Relaxed point defects in Rb2Sn2O3 (R-3m)

Each is one defect in a periodic cell, named by the atoms that it adds and removes. Nearby atoms may have rearranged, and its site needn't be the most stable one. Unless it was free, the lattice is the bulk crystal's, which may come from another functional.

One O vacancy (O23Rb16Sn16, charge +2), loosely relaxed in r2SCAN+rVV10:
55
Lattice="12.1443 0 0 6.0722 -10.5173 0 6.0722 -3.5058 -9.9183" pbc="T T T"
Rb 15.183 -8.761 -9.901
O 13.665 -6.146 -9.901
O 16.698 -6.147 -9.903
O 13.671 -11.449 -9.849
O 16.689 -11.441 -9.845
Sn 15.182 -12.423 -9.022
Sn 21.255 -12.255 -8.865
Sn 12.149 -7.015 -8.866
Sn 18.216 -7.015 -8.868
Rb 12.114 -10.499 -7.411
Rb 18.25 -10.498 -7.41
Rb 15.183 -5.254 -7.429
Rb 9.112 -5.353 -7.299
Sn 9.109 -8.763 -6.039
Sn 15.183 -8.78 -5.991
Sn 6.089 -3.496 -6.02
Sn 12.129 -3.495 -6.021
O 12.145 -12.269 -4.959
O 18.218 -12.268 -4.958
Rb 21.253 -12.268 -5.005
O 7.599 -9.635 -4.966
O 10.619 -9.635 -4.966
O 9.11 -7.009 -4.963
Rb 12.155 -7.009 -4.962
O 15.182 -7.009 -4.964
Rb 18.21 -7.009 -4.962
O 4.56 -4.375 -4.984
O 7.599 -4.384 -4.957
O 10.62 -4.384 -4.957
O 13.658 -4.376 -4.986
O 13.659 -9.644 -4.937
O 16.705 -9.642 -4.932
Rb 9.11 -1.751 -4.914
Sn 12.129 -10.522 -3.901
Sn 18.236 -10.522 -3.899
Sn 9.11 -5.256 -3.884
Sn 15.181 -5.241 -3.93
Rb 9.108 -8.663 -2.623
Rb 15.18 -8.763 -2.493
Rb 6.105 -3.521 -2.51
Rb 12.113 -3.521 -2.512
Sn 6.07 -7.005 -1.056
Sn 12.149 -7.006 -1.055
Sn 9.109 -1.764 -1.056
Sn 3.038 -1.596 -0.898
O 1.528 -2.575 -0.076
O 4.547 -2.575 -0.074
Rb 12.287 -10.513 -0.001
O 15.182 -10.515 -0.002
Rb 18.076 -10.516 -0.001
O 4.552 -7.871 -0.021
O 13.664 -7.872 -0.016
O 6.076 -5.258 -0.001
O 12.147 -5.256 -0.005
Rb 15.182 -5.256 -0.023

One Sn vacancy (O24Rb16Sn15, charge -2), loosely relaxed in r2SCAN+rVV10:
55
Lattice="12.1443 0 0 6.0722 -10.5173 0 6.0722 -3.5058 -9.9183" pbc="T T T"
O 10.636 -11.411 -9.906
O 13.647 -11.412 -9.909
O 12.143 -8.782 -9.87
O 10.607 -6.119 -9.852
O 13.683 -6.116 -9.832
Sn 15.186 -12.274 -8.871
Sn 21.24 -12.277 -8.875
Sn 18.211 -7.016 -8.879
Sn 12.139 -7.018 -8.838
Rb 18.216 -10.514 -7.414
Rb 12.142 -10.636 -7.323
Rb 8.994 -5.2 -7.323
Rb 15.292 -5.199 -7.324
Sn 9.068 -8.784 -6.056
Sn 15.214 -8.787 -6.054
Sn 12.138 -3.458 -6.061
O 10.615 -9.578 -5.027
O 13.668 -9.581 -5.022
O 9.146 -7.045 -5.031
Rb 12.14 -7.012 -5.003
O 15.142 -7.047 -5.034
Rb 6.068 -6.713 -5.02
O 10.677 -4.407 -5.035
O 13.602 -4.411 -5.046
Rb 3.286 -1.902 -5.032
Rb 8.851 -1.899 -5.03
O 7.582 -9.643 -4.939
O 16.701 -9.648 -4.943
O 12.144 -1.752 -4.93
O 12.141 -12.074 -4.782
O 7.758 -4.48 -4.756
O 16.524 -4.479 -4.754
Sn 18.214 -10.518 -3.897
Sn 12.139 -10.365 -3.853
Sn 15.03 -5.34 -3.853
Sn 9.248 -5.34 -3.847
Rb 6.068 -3.501 -2.833
Rb 9.097 -8.766 -2.535
Rb 15.185 -8.768 -2.537
Rb 12.139 -3.501 -2.538
Sn 12.14 -7.015 -1.09
Sn 3.054 -1.766 -1.054
Sn 9.078 -1.769 -1.058
Sn 6.069 -6.995 -1.047
O 9.083 -10.517 -0.013
O 15.203 -10.516 -0.025
Rb 18.213 -10.517 -0.003
O 10.613 -7.882 -0.01
O 13.67 -7.882 -0.015
Rb 3.044 -5.256 -0.017
Rb 9.093 -5.256 -0.016
O 12.14 -5.256 -0.013
O 10.635 -2.611 -0.019
O 13.651 -2.612 -0.006
Rb 6.068 -0.017 -0.012

One Sn vacancy (O24Rb16Sn15, charge -1, atomic moments summing to 0.7 μB), loosely relaxed in r2SCAN+rVV10:
55
Lattice="12.1443 0 0 6.0722 -10.5173 0 6.0722 -3.5058 -9.9183" pbc="T T T"
O 10.637 -11.408 -9.911
O 13.646 -11.409 -9.914
O 12.142 -8.782 -9.867
O 19.722 -6.119 -9.916
O 10.605 -6.116 -9.845
O 13.685 -6.115 -9.824
Sn 15.189 -12.264 -8.884
Sn 21.236 -12.267 -8.889
Sn 18.21 -7.028 -8.885
Sn 12.139 -7.017 -8.837
Rb 18.214 -10.523 -7.429
Rb 12.142 -10.656 -7.328
Rb 8.987 -5.19 -7.332
Rb 15.299 -5.19 -7.334
Sn 9.068 -8.79 -6.057
Sn 15.213 -8.792 -6.057
Sn 12.14 -3.461 -6.055
O 16.698 -9.654 -4.96
O 10.615 -9.577 -5.028
O 13.668 -9.577 -5.023
O 19.727 -9.648 -4.958
O 9.144 -7.047 -5.045
Rb 12.141 -7.009 -5.027
O 15.144 -7.048 -5.047
Rb 6.068 -6.711 -5.021
O 10.677 -4.404 -5.027
O 13.606 -4.408 -5.036
Rb 3.282 -1.9 -5.022
Rb 8.856 -1.898 -5.021
O 12.145 -1.753 -4.937
O 12.142 -12.071 -4.724
O 7.76 -4.476 -4.722
O 16.521 -4.477 -4.72
Sn 18.214 -10.517 -3.919
Sn 12.139 -10.332 -3.862
Sn 9.263 -5.356 -3.867
Sn 15.016 -5.357 -3.868
Rb 6.068 -3.507 -2.786
Rb 9.076 -8.779 -2.53
Rb 15.203 -8.779 -2.532
Rb 12.142 -3.479 -2.53
Sn 12.139 -7.015 -1.099
Sn 6.069 -6.991 -1.043
Sn 3.051 -1.765 -1.041
Sn 9.081 -1.769 -1.044
O 9.079 -10.514 -0.008
O 15.205 -10.513 -0.021
Rb 18.212 -10.518 -0.014
O 10.621 -7.886 -0.032
O 13.661 -7.885 -0.036
Rb 3.046 -5.251 -0.014
Rb 9.09 -5.252 -0.012
O 12.141 -5.263 -0.032
O 10.636 -2.613 -0.013
Rb 6.069 -0.022 -0.005

One interstitial O atom (O25Rb16Sn16, charge -2), relaxed in r2SCAN+rVV10:
57
Lattice="12.1443 0 0 6.0722 -10.5173 0 6.0722 -3.5058 -9.9183" pbc="T T T"
O 19.744 -11.363 -9.882
O 16.69 -6.104 -9.868
Rb 18.192 -13.974 -9.827
Sn 21.281 -12.258 -8.869
Sn 12.156 -6.986 -8.885
Sn 18.24 -6.99 -8.879
Sn 15.239 -12.277 -8.756
O 16.732 -13.135 -7.467
Rb 18.196 -10.57 -7.453
Rb 12.225 -10.527 -7.544
Rb 9.179 -5.17 -7.47
Rb 15.157 -5.217 -7.38
Sn 12.135 -3.462 -6.172
Sn 9.152 -8.757 -6.055
Sn 6.121 -3.494 -6.054
Sn 15.233 -8.765 -6.04
Rb 15.266 -12.283 -5.107
O 12.185 -12.269 -4.975
O 18.268 -12.267 -4.977
O 7.628 -9.632 -5.003
O 10.674 -9.648 -5.027
O 13.689 -9.616 -4.997
Rb 6.123 -7.004 -5.002
O 9.156 -7.013 -4.982
O 15.22 -7.009 -5.01
Rb 12.227 -6.918 -4.991
O 4.606 -4.371 -5.014
O 7.627 -4.386 -4.985
O 10.684 -4.389 -4.987
Rb 15.17 -1.822 -4.994
O 16.73 -9.616 -4.923
O 13.748 -4.395 -4.636
Sn 12.178 -10.505 -3.942
Sn 18.272 -10.532 -3.922
Sn 9.17 -5.246 -3.94
Sn 15.316 -5.301 -3.822
Rb 9.159 -8.754 -2.467
Rb 15.191 -8.765 -2.496
Rb 6.117 -3.47 -2.509
Rb 12.144 -3.485 -2.54
Sn 6.01 -6.94 -1.189
Sn 12.155 -7.005 -1.054
Sn 3.048 -1.705 -1.085
Sn 9.136 -1.738 -1.066
O 7.563 -7.849 -0.343
O 9.106 -10.486 -0.032
O 15.194 -10.487 -0.044
Rb 6.144 -10.421 -0.019
O 16.693 -7.865 -0.032
O 10.615 -7.849 -0.034
Rb 9.089 -5.315 -0.014
Rb 3.046 -5.234 -0.008
O 6.088 -5.232 -0.002
O 12.147 -5.229 -0.028
O 1.521 -2.603 -0.045
O 4.561 -2.63 -0.045
O 7.598 -2.61 -0.039

One interstitial Rb atom (O24Rb17Sn16, charge +1), loosely relaxed in r2SCAN+rVV10:
57
Lattice="12.1443 0 0 6.0722 -10.5173 0 6.0722 -3.5058 -9.9183" pbc="T T T"
Rb 15.117 -8.688 -9.914
O 18.229 -8.625 -9.877
O 15.457 -13.944 -9.774
O 19.563 -11.375 -9.691
O 16.553 -11.161 -9.749
O 16.647 -6.011 -9.737
O 7.575 -5.942 -9.733
Sn 21.244 -12.272 -8.898
Sn 14.919 -12.141 -8.918
Sn 12.102 -7.018 -8.918
Sn 18.203 -6.882 -8.741
Rb 17.872 -12.912 -8.093
Rb 12.051 -10.495 -7.583
Rb 18.297 -9.98 -7.357
Rb 9.226 -5.251 -7.362
Rb 15.116 -5.276 -7.414
Sn 15.234 -8.759 -6.081
Sn 6.102 -3.655 -6.145
Sn 9.117 -8.765 -6.027
Sn 12.359 -3.902 -5.505
O 12.155 -12.327 -5.278
O 18.275 -12.323 -5.333
O 13.688 -9.694 -5.155
O 10.659 -9.681 -5.076
O 9.231 -7.019 -4.967
O 15.064 -7.008 -5.012
O 7.634 -4.421 -4.989
O 16.682 -4.41 -5.035
Rb 3.088 -1.809 -4.951
Rb 9.14 -1.829 -5.023
O 7.622 -9.632 -4.886
O 16.723 -9.645 -4.937
Rb 6.118 -7.063 -4.922
Rb 12.165 -7.167 -4.805
O 10.645 -4.316 -4.492
Sn 12.198 -10.645 -4.159
O 13.757 -4.28 -4.1
Sn 18.238 -10.693 -4.006
Sn 15.419 -5.411 -3.751
Sn 9.03 -5.345 -3.783
Rb 15.134 -8.82 -2.563
Rb 6.086 -3.527 -2.57
Rb 9.173 -8.797 -2.526
Rb 12.062 -3.37 -2.189
Sn 5.948 -6.958 -1.22
Sn 9.122 -1.766 -1.054
Sn 2.979 -1.635 -0.978
Sn 12.062 -6.93 -0.934
Rb 12.185 -10.775 -0.797
O 7.48 -8.001 -0.339
O 15.002 -10.461 -0.131
Rb 18.112 -10.464 -0.105
O 16.564 -7.835 -0.144
O 4.541 -2.645 -0.121
O 7.534 -2.616 -0.079
O 6.071 -5.279 -0.047
Rb 15.128 -5.197 -0.009

One interstitial Sn atom (O24Rb16Sn17, charge +2), loosely relaxed in r2SCAN+rVV10:
57
Lattice="12.1443 0 0 6.0722 -10.5173 0 6.0722 -3.5058 -9.9183" pbc="T T T"
Rb 9.09 -8.694 -9.872
Rb 15.105 -8.749 -9.877
O 18.275 -8.653 -9.904
O 16.689 -6.006 -9.86
O 7.566 -5.926 -9.908
O 16.68 -11.173 -9.158
O 19.388 -11.519 -9.135
Sn 12.124 -7.03 -8.886
Sn 14.862 -12.382 -8.811
Sn 21.337 -12.443 -8.77
Sn 18.243 -6.796 -8.832
Sn 17.878 -12.625 -8.025
Rb 12.089 -10.47 -7.522
Rb 15.2 -5.371 -7.452
Rb 9.237 -5.236 -7.439
Rb 18.28 -9.587 -7.263
Sn 6.105 -3.651 -6.156
O 18.24 -12.21 -5.951
Sn 9.162 -8.778 -6.015
Sn 15.187 -8.743 -6.034
Sn 12.375 -4.018 -5.808
O 12.149 -12.318 -5.292
O 13.676 -9.682 -5.07
Rb 9.101 -1.821 -5.05
O 10.649 -9.666 -4.961
O 9.229 -7.001 -5.01
O 15.031 -6.991 -4.969
O 7.637 -4.408 -4.988
O 16.715 -4.443 -5.029
Rb 3.116 -1.802 -5.002
O 7.615 -9.61 -4.872
O 16.713 -9.608 -4.884
Rb 6.122 -7.019 -4.867
Rb 12.155 -7.195 -4.68
O 10.677 -4.264 -4.737
O 13.749 -4.165 -4.338
Sn 18.234 -10.802 -4.225
Sn 12.192 -10.681 -4.094
Sn 9.107 -5.293 -3.876
Sn 15.347 -5.332 -3.785
Rb 6.096 -3.564 -2.556
Rb 9.086 -8.752 -2.539
Rb 15.153 -8.807 -2.547
Rb 12.052 -3.511 -2.311
Sn 5.945 -7.003 -1.11
Sn 9.098 -1.791 -1.104
Sn 3.04 -1.72 -1.113
Sn 12.059 -7.035 -0.677
Rb 6.101 -0.345 -0.704
Rb 18.148 -10.485 -0.319
O 15.017 -10.462 -0.182
O 9.246 -10.382 -0.187
O 7.559 -7.869 -0.137
O 6.017 -5.273 -0.054
O 7.585 -2.684 -0.053
O 16.489 -7.828 -0.048
O 4.53 -2.629 -0.021

One interstitial Sn atom (O24Rb16Sn17, charge +1, atomic moments summing to 0.5 μB), loosely relaxed in r2SCAN+rVV10:
57
Lattice="12.1443 0 0 6.0722 -10.5173 0 6.0722 -3.5058 -9.9183" pbc="T T T"
Rb 9.094 -8.751 -9.867
Rb 15.14 -8.769 -9.875
O 18.204 -8.614 -9.893
O 7.57 -5.963 -9.834
O 16.673 -5.969 -9.832
O 16.782 -11.279 -9.382
O 19.562 -11.313 -9.357
Sn 12.125 -7.052 -8.897
Sn 15.026 -12.388 -8.817
Sn 21.333 -12.402 -8.816
Sn 18.196 -6.814 -8.801
Sn 18.157 -12.725 -7.961
Rb 12.113 -10.52 -7.558
Rb 15.094 -5.268 -7.444
Rb 9.204 -5.246 -7.436
Rb 18.239 -9.691 -7.308
Sn 6.076 -3.633 -6.156
Sn 9.136 -8.76 -6.017
Sn 15.18 -8.742 -6.047
O 18.238 -12.253 -5.768
Sn 12.189 -4.021 -5.725
O 12.13 -12.322 -5.246
O 13.66 -9.681 -5.1
Rb 9.109 -1.818 -5.086
Rb 15.199 -1.81 -5.058
O 10.628 -9.67 -4.994
O 9.229 -6.989 -5
O 15.048 -6.993 -4.985
O 7.6 -4.415 -5
O 16.687 -4.427 -5.021
O 7.596 -9.602 -4.883
O 16.698 -9.612 -4.901
Rb 6.083 -7.023 -4.9
Rb 12.148 -7.189 -4.678
O 10.601 -4.244 -4.498
O 13.704 -4.228 -4.413
Sn 18.22 -10.763 -4.164
Sn 12.175 -10.654 -4.102
Sn 9.001 -5.318 -3.814
Sn 15.316 -5.328 -3.797
Rb 6.067 -3.554 -2.556
Rb 9.124 -8.758 -2.511
Rb 15.142 -8.776 -2.532
Rb 12.111 -3.461 -2.274
Sn 6.034 -7.023 -1.133
Sn 3.009 -1.77 -1.095
Sn 9.092 -1.78 -1.102
Sn 12.117 -6.988 -0.771
Rb 6.054 -0.283 -0.648
Rb 18.185 -10.46 -0.211
O 9.219 -10.443 -0.201
O 15.028 -10.447 -0.219
O 7.627 -7.86 -0.115
O 16.579 -7.848 -0.106
O 6.043 -5.277 -0.084
O 4.529 -2.655 -0.031
O 7.568 -2.659 -0.045

O in place of one Rb atom (O25Rb15Sn16, charge +1), loosely relaxed in r2SCAN+rVV10:
56
Lattice="12.1443 0 0 6.0722 -10.5173 0 6.0722 -3.5058 -9.9183" pbc="T T T"
O 16.862 -11.472 -9.885
Rb 12.229 -3.614 -9.915
O 18.37 -8.861 -9.827
Sn 21.699 -12.523 -9.062
O 19.977 -11.534 -9.12
Sn 12.239 -7.06 -9.016
Sn 15.239 -12.363 -8.917
Sn 18.322 -6.989 -8.902
Rb 9.256 -5.342 -7.676
Rb 12.226 -10.444 -7.533
Rb 15.149 -5.363 -7.535
O 22.684 -13.083 -7.394
Rb 18.119 -10.469 -7.305
Sn 9.03 -8.737 -6.054
Sn 15.145 -8.748 -6.049
Sn 12.054 -3.467 -6.033
Sn 5.773 -3.338 -6.023
O 7.477 -4.315 -5.797
Rb 15.155 -12.201 -5.06
Rb 18.137 -7.036 -5.055
O 13.614 -4.392 -5.057
O 12.202 -12.222 -5.001
Rb 21.115 -12.202 -5.029
O 10.606 -9.598 -5.048
O 13.625 -9.594 -4.97
O 9.061 -6.97 -4.986
Rb 12.06 -6.97 -4.995
O 15.126 -7.005 -4.977
O 16.68 -4.445 -4.982
O 16.648 -9.619 -4.945
O 19.707 -9.623 -4.931
O 10.563 -4.367 -4.92
O 12.113 -1.745 -4.928
Sn 8.811 -5.11 -4.232
Sn 12.092 -10.438 -3.939
Sn 15.079 -5.262 -3.94
Sn 18.179 -10.501 -3.845
Rb 15.249 -8.811 -2.581
Rb 9.162 -8.783 -2.501
Rb 6.035 -3.481 -2.515
Rb 12.19 -3.542 -2.491
Sn 6.256 -7.066 -1.184
Sn 9.255 -1.872 -1.184
Sn 3.056 -1.76 -1.172
Sn 12.509 -7.202 -0.711
O 6.175 -5.298 -0.162
O 4.643 -2.68 -0.173
O 7.677 -2.7 -0.179
O 4.649 -7.798 -0.104
O 7.777 -7.819 -0.084
Rb 9.269 -5.348 -0.087
O 1.648 -2.768 -0.094
O 10.659 -2.829 -0.088
O 9.072 -0.134 -0.073
O 3.232 -0.039 -0.096
Rb 3.177 -5.267 -0.004

O in place of one Rb atom (O25Rb15Sn16, charge -1), loosely relaxed in r2SCAN+rVV10:
56
Lattice="12.1443 0 0 6.0722 -10.5173 0 6.0722 -3.5058 -9.9183" pbc="T T T"
O 15.213 -13.981 -9.916
O 16.731 -11.361 -9.845
O 10.59 -6.092 -9.838
O 12.266 -8.748 -9.713
O 13.709 -6.013 -9.74
O 10.705 -11.384 -9.539
Sn 15.108 -12.202 -8.94
Sn 18.204 -6.96 -8.938
Sn 21.159 -12.3 -8.81
Sn 12.143 -6.901 -8.803
Rb 18.228 -10.467 -7.462
Rb 9.101 -5.225 -7.46
Rb 15.238 -5.222 -7.425
Rb 12.181 -10.436 -7.283
Sn 9.14 -8.739 -6.043
Sn 15.148 -8.731 -6.034
Sn 6.063 -3.455 -6.011
Sn 12.129 -3.494 -6.039
O 7.678 -4.349 -5.15
O 16.721 -9.64 -5.096
Rb 6.091 -6.951 -5.079
Rb 15.175 -12.253 -4.955
O 12.187 -12.184 -5.027
O 18.236 -12.229 -5.018
O 7.619 -9.625 -4.992
O 10.651 -9.61 -4.955
O 9.148 -6.989 -4.988
O 15.179 -6.962 -5.03
O 16.673 -4.369 -5.043
O 13.68 -4.331 -5.027
O 13.693 -9.597 -4.859
Rb 12.17 -6.963 -4.909
O 10.647 -4.348 -4.894
Rb 3.065 -1.76 -4.918
Sn 18.208 -10.471 -3.961
Sn 12.153 -10.527 -3.852
Sn 9.051 -5.218 -3.929
Sn 15.225 -5.232 -3.904
Rb 9.128 -8.752 -2.574
Rb 15.248 -8.694 -2.518
O 5.293 -6.942 -2.545
Rb 12.181 -3.462 -2.542
Sn 12.132 -6.989 -1.079
Sn 3.089 -1.718 -1.085
Sn 9.032 -1.719 -1.092
Sn 5.962 -6.935 -0.769
O 7.648 -7.889 -0.368
Rb 18.205 -10.508 -0.059
O 15.245 -10.443 -0.085
O 13.716 -7.817 -0.07
Rb 3.043 -5.192 -0.097
Rb 9.105 -5.169 -0.082
O 12.168 -5.22 -0.057
O 1.521 -2.584 -0.066
O 10.636 -2.594 -0.129
Rb 12.131 -10.49 -0.035

O in place of one Rb atom (O25Rb15Sn16, charge -3), loosely relaxed in r2SCAN+rVV10:
56
Lattice="12.1443 0 0 6.0722 -10.5173 0 6.0722 -3.5058 -9.9183" pbc="T T T"
O 19.73 -11.393 -9.858
O 10.566 -11.307 -9.863
O 13.697 -11.293 -9.859
Rb 15.178 -8.781 -9.896
Rb 9.138 -8.689 -9.893
O 16.632 -6.231 -9.896
Rb 12.076 -3.601 -9.894
O 15.053 -3.514 -9.893
O 16.69 -11.407 -9.788
O 18.192 -8.778 -9.805
O 10.671 -6.171 -9.49
Sn 18.235 -6.94 -8.856
Sn 15.11 -12.353 -8.838
Sn 21.263 -12.301 -8.837
Sn 12.261 -7.097 -8.76
Rb 9.017 -5.236 -7.488
Rb 12.116 -10.558 -7.426
Rb 15.191 -5.24 -7.444
Rb 18.19 -10.515 -7.337
Sn 15.036 -8.707 -6.086
Sn 9.038 -8.765 -5.978
Sn 6.043 -3.507 -5.977
Sn 12.09 -3.483 -5.995
O 16.587 -9.603 -5.245
O 10.596 -9.625 -4.952
O 13.63 -4.403 -4.994
O 12.112 -12.258 -4.932
Rb 15.197 -12.176 -4.917
O 13.603 -9.632 -4.891
O 19.674 -9.622 -4.93
Rb 18.126 -7.112 -4.911
O 9.06 -7.005 -4.921
Rb 12.095 -7.006 -4.915
O 15.129 -7.002 -4.891
O 7.539 -4.367 -4.871
O 10.584 -4.393 -4.935
O 16.666 -4.401 -4.923
O 12.067 -1.751 -4.94
Rb 15.119 -1.74 -4.894
Sn 12.086 -10.512 -3.857
Sn 9.07 -5.255 -3.86
Sn 15.124 -5.244 -3.866
Sn 18.274 -10.585 -3.679
O 13.744 -0.966 -2.595
Rb 15.242 -8.812 -2.504
Rb 9.017 -8.851 -2.427
Rb 5.999 -3.483 -2.382
Rb 12.159 -3.427 -2.435
Sn 2.968 -1.729 -1.184
Sn 6.059 -7.083 -1.036
Sn 12.116 -7.019 -0.954
Sn 9.145 -1.733 -1.049
O 6.055 -5.271 -0.074
O 7.591 -2.637 -0.057
O 9.177 -10.522 -0.041
O 13.7 -2.727 -0.039

O in place of one Rb atom (O25Rb15Sn16, charge -2, atomic moments summing to 0.7 μB), loosely relaxed in r2SCAN+rVV10:
56
Lattice="12.1443 0 0 6.0722 -10.5173 0 6.0722 -3.5058 -9.9183" pbc="T T T"
O 19.717 -11.395 -9.856
Rb 15.153 -8.762 -9.89
Rb 9.095 -8.736 -9.899
O 16.599 -6.238 -9.865
O 19.764 -6.244 -9.915
O 9.192 -3.506 -9.899
Rb 12.097 -3.532 -9.905
O 15.047 -3.514 -9.856
O 16.676 -11.394 -9.786
O 10.556 -11.301 -9.843
O 13.686 -11.274 -9.847
O 18.185 -8.77 -9.789
O 10.573 -6.139 -9.759
Sn 12.164 -7.033 -8.887
Sn 15.101 -12.315 -8.817
Sn 21.254 -12.292 -8.811
Sn 18.201 -6.945 -8.826
Rb 9.054 -5.253 -7.46
Rb 12.117 -10.529 -7.426
Rb 18.193 -10.517 -7.353
Rb 15.166 -5.263 -7.439
Sn 9.066 -8.77 -5.986
Sn 15.119 -8.764 -5.995
Sn 6.055 -3.519 -6.011
Sn 12.107 -3.508 -6.004
O 16.679 -9.632 -5.067
O 12.12 -12.265 -4.966
O 10.621 -9.62 -4.951
O 13.63 -4.423 -4.977
O 16.667 -4.399 -4.952
O 12.089 -1.757 -4.971
Rb 15.187 -12.241 -4.908
O 13.635 -9.649 -4.861
O 19.687 -9.626 -4.944
Rb 18.171 -7.073 -4.909
O 9.072 -7.01 -4.937
Rb 12.117 -7.023 -4.927
O 15.154 -7.023 -4.886
O 7.553 -4.375 -4.89
O 10.592 -4.396 -4.94
Rb 15.132 -1.75 -4.902
Sn 12.093 -10.54 -3.863
Sn 9.082 -5.266 -3.866
Sn 15.145 -5.25 -3.876
Sn 18.262 -10.583 -3.765
Rb 6.003 -3.492 -2.456
O 1.626 -0.963 -2.546
Rb 9.019 -8.838 -2.423
Rb 15.229 -8.801 -2.44
Rb 12.149 -3.431 -2.432
Sn 2.92 -1.699 -1.079
Sn 6.042 -7.089 -1.028
Sn 12.104 -7.004 -0.95
Sn 9.151 -1.708 -1.043
O 6.032 -5.248 -0.102
O 7.553 -2.625 -0.111

O in place of one Sn atom (O25Rb16Sn15, charge -2), loosely relaxed in r2SCAN+rVV10:
56
Lattice="12.1443 0 0 6.0722 -10.5173 0 6.0722 -3.5058 -9.9183" pbc="T T T"
O 19.739 -11.387 -9.889
Rb 21.188 -8.79 -9.87
O 19.637 -6.066 -9.875
Rb 12.117 -3.552 -9.876
O 22.798 -11.505 -9.832
O 12.065 -8.827 -9.813
O 16.619 -6.168 -9.825
O 10.512 -6.134 -9.796
O 15.127 -3.546 -9.778
Rb 6.013 -3.527 -9.716
O 16.706 -11.373 -9.508
Sn 15.007 -12.334 -9.253
Sn 21.206 -12.276 -8.781
Sn 18.166 -7.054 -8.823
Sn 12.091 -7.031 -8.836
O 14.143 -12.86 -7.64
Rb 12.179 -10.806 -7.26
Rb 18.223 -10.517 -7.302
Rb 15.198 -5.263 -7.267
Rb 8.89 -5.089 -7.346
Sn 9.065 -8.804 -6.12
Sn 15.217 -8.836 -5.991
Sn 12.168 -3.459 -6.009
O 9.076 -7 -5.208
O 10.549 -4.329 -5.19
O 10.622 -9.537 -5.054
Rb 12.175 -7.077 -5.08
O 13.671 -9.672 -5.003
Rb 3.228 -1.906 -4.991
O 16.706 -9.677 -4.877
O 7.582 -9.637 -4.945
O 15.094 -7.117 -4.925
Rb 6.108 -6.657 -4.931
O 13.467 -4.511 -4.862
Rb 8.717 -2.028 -4.95
O 12.191 -1.769 -4.851
O 16.446 -4.494 -4.812
O 12.017 -12.101 -4.614
O 7.794 -4.589 -4.035
Sn 18.237 -10.518 -3.847
Sn 12.107 -10.34 -3.812
Sn 9.493 -5.484 -3.822
Sn 15.03 -5.371 -3.801
Rb 9.097 -8.77 -2.723
Rb 5.882 -3.476 -2.664
Rb 15.147 -8.828 -2.476
Rb 12.097 -3.485 -2.473
Sn 5.885 -6.957 -1.107
Sn 2.984 -1.897 -1.109
Sn 12.067 -7.076 -0.98
Sn 9.061 -1.747 -1.007
O 9.199 -10.49 -0.386
O 7.653 -7.775 -0.414
Rb 9.018 -5.22 -0.093
O 12.127 -5.268 -0.008
O 7.505 -2.645 -0.027

O in place of one Sn atom (O25Rb16Sn15, charge -4), loosely relaxed in r2SCAN+rVV10:
56
Lattice="12.1443 0 0 6.0722 -10.5173 0 6.0722 -3.5058 -9.9183" pbc="T T T"
Rb 18.081 -13.86 -9.878
O 22.719 -11.463 -9.885
Rb 21.218 -8.765 -9.897
O 18.245 -8.728 -9.889
O 13.634 -6.186 -9.913
O 10.575 -6.105 -9.87
O 19.732 -11.41 -9.821
O 15.124 -3.562 -9.778
Rb 6.057 -3.487 -9.824
O 12.025 -8.803 -9.726
Sn 18.177 -6.988 -8.883
Sn 21.207 -12.287 -8.774
Sn 12.105 -6.981 -8.823
Sn 14.964 -12.361 -8.669
Rb 18.05 -10.554 -7.559
O 7.447 -2.752 -7.615
Rb 8.938 -5.1 -7.421
Rb 15.283 -5.269 -7.332
Rb 12.073 -10.891 -7.226
Sn 9.054 -8.753 -6.058
Sn 12.197 -3.452 -6.067
Sn 15.213 -8.827 -6.009
O 9.112 -6.901 -5.231
O 13.566 -9.614 -5.133
Rb 12.237 -7.066 -5.117
O 10.557 -4.203 -5.143
O 18.501 -12.259 -4.953
O 19.539 -9.387 -5.018
O 13.534 -4.545 -4.975
Rb 8.526 -2.128 -5.003
Rb 3.307 -1.892 -4.974
O 16.533 -9.936 -4.914
O 10.492 -9.536 -4.861
Rb 6.231 -6.522 -4.879
O 16.524 -4.476 -4.903
O 15.207 -7.152 -4.832
O 11.998 -12.025 -4.362
Sn 18.218 -10.516 -3.937
Sn 9.677 -5.512 -3.766
Sn 15.114 -5.317 -3.842
Sn 12.124 -10.206 -3.724
O 7.957 -4.645 -3.554
Rb 5.855 -3.508 -2.571
Rb 12.225 -3.441 -2.514
Rb 15.208 -8.799 -2.449
Rb 9.013 -8.734 -2.408
Sn 12.292 -6.938 -1.222
Sn 3.014 -1.717 -1.071
Sn 9.026 -1.736 -1.052
Sn 5.999 -6.985 -0.981
O 10.705 -7.779 -0.441
O 9.102 -10.481 -0.089
Rb 9.097 -5.359 -0.149
O 10.59 -2.664 -0.091
O 7.557 -7.845 -0.029
O 13.633 -2.622 -0.03
